Relaxed structures from a DFT study of one Ne atom on free-standing graphene with a divacancy

They can include metastable forms, forms that only their symmetry keeps from distorting, and reference structures, such as a clean host or a free molecule. Many lattices were held, and may come from another functional. Learned potentials proposed many of the starting structures, and made any amorphous part.

A sheet (70 C and 1 Ne atoms), relaxed in r2SCAN+rVV10:
71
Lattice="14.7365 0 0 -7.3683 12.7622 0 0 0 14" pbc="T T F"
C 1.774 0.015 5.634
C 4.298 0.299 5.637
C 6.753 0.346 5.64
C 9.199 0.384 5.643
C 11.642 0.449 5.643
C -0.866 1.54 5.64
C 1.695 1.472 5.637
C 4.24 1.709 5.638
C 6.708 1.77 5.641
C 9.144 1.799 5.643
C 11.543 1.844 5.644
C 0.436 2.199 5.639
C 2.958 2.319 5.638
C 5.47 2.462 5.639
C 7.922 2.501 5.642
C 10.351 2.533 5.644
C 12.801 2.455 5.643
C 0.537 3.717 5.64
C 3.004 3.784 5.639
C -1.882 3.868 5.642
C 5.481 3.887 5.64
C 7.932 3.929 5.641
C 10.382 3.944 5.643
C -0.633 4.522 5.641
C 1.783 4.489 5.639
C 4.243 4.568 5.639
C 6.711 4.634 5.64
C 11.635 4.604 5.643
C 9.164 4.651 5.642
C -3.069 6.017 5.641
C -0.595 5.963 5.641
C 1.842 5.954 5.64
C 4.296 6.028 5.639
C 6.743 6.073 5.64
C 9.189 6.068 5.641
C -1.813 6.69 5.641
C 0.633 6.686 5.64
C 3.08 6.73 5.639
C 10.445 6.741 5.64
C 5.534 6.804 5.639
C 7.971 6.795 5.639
C -1.787 8.107 5.64
C 0.665 8.124 5.64
C -4.259 8.154 5.639
C 3.133 8.19 5.64
C 8.009 8.236 5.638
C 5.593 8.269 5.639
C -3.006 8.814 5.638
C -0.556 8.829 5.64
C 1.895 8.872 5.64
C 9.258 8.891 5.637
C 4.372 8.974 5.639
C 6.839 9.041 5.638
C -2.974 10.226 5.637
C -5.424 10.303 5.635
C -0.546 10.257 5.64
C 1.907 10.296 5.641
C 4.418 10.439 5.64
C 6.941 10.559 5.637
C -4.167 10.914 5.635
C -1.768 10.959 5.638
C 0.668 10.988 5.641
C 3.136 11.05 5.641
C 8.242 11.218 5.634
C 5.682 11.286 5.639
C -4.266 12.309 5.635
C -1.822 12.374 5.639
C 0.623 12.412 5.641
C 3.078 12.459 5.642
C 5.602 12.742 5.64
Ne 7.383 12.733 8.366

A sheet (70 C and 1 Ne atoms), relaxed in r2SCAN+rVV10:
71
Lattice="14.7365 0 0 -7.3683 12.7622 0 0 0 14" pbc="T T F"
C 1.771 0.017 0.002
C 4.295 0.301 0.002
C 6.75 0.348 0.003
C 9.196 0.386 0.003
C 11.639 0.451 0.004
C -0.869 1.542 0.003
C 1.692 1.474 0.003
C 4.237 1.71 0.003
C 6.705 1.772 0.003
C 9.141 1.801 0.003
C 11.54 1.845 0.004
C 0.433 2.201 0.003
C 2.955 2.321 0.003
C 5.467 2.464 0.003
C 7.919 2.502 0.003
C 10.348 2.534 0.004
C 12.798 2.457 0.004
C 0.534 3.719 0.004
C 3.001 3.785 0.003
C -1.885 3.869 0.004
C 5.478 3.888 0.003
C 7.929 3.93 0.003
C 10.379 3.945 0.003
C -0.636 4.524 0.004
C 1.78 4.49 0.004
C 4.241 4.569 0.003
C 6.708 4.635 0.003
C 11.632 4.606 0.003
C 9.161 4.653 0.003
C -3.072 6.019 0.003
C -0.598 5.965 0.003
C 1.839 5.956 0.004
C 4.293 6.03 0.004
C 6.74 6.074 0.003
C 9.187 6.069 0.003
C -1.816 6.692 0.003
C 0.63 6.687 0.003
C 3.077 6.731 0.004
C 10.442 6.742 0.003
C 5.531 6.805 0.003
C 7.968 6.796 0.003
C -1.79 8.108 0.003
C 0.662 8.126 0.003
C -4.262 8.155 0.002
C 3.13 8.192 0.004
C 8.006 8.238 0.003
C 5.591 8.27 0.003
C -3.009 8.816 0.002
C -0.559 8.831 0.003
C 1.892 8.873 0.003
C 9.256 8.892 0.002
C 4.369 8.976 0.004
C 6.836 9.042 0.003
C -2.977 10.227 0.002
C -5.427 10.304 0.002
C -0.549 10.259 0.003
C 1.904 10.297 0.003
C 4.415 10.44 0.004
C 6.938 10.56 0.003
C -4.17 10.916 0.002
C -1.771 10.96 0.002
C 0.665 10.989 0.003
C 3.133 11.051 0.004
C 8.239 11.22 0.002
C 5.678 11.287 0.003
C -4.269 12.31 0.002
C -1.825 12.375 0.002
C 0.62 12.413 0.003
C 3.075 12.46 0.004
C 5.599 12.744 0.003
Ne 14.709 0.017 2.776
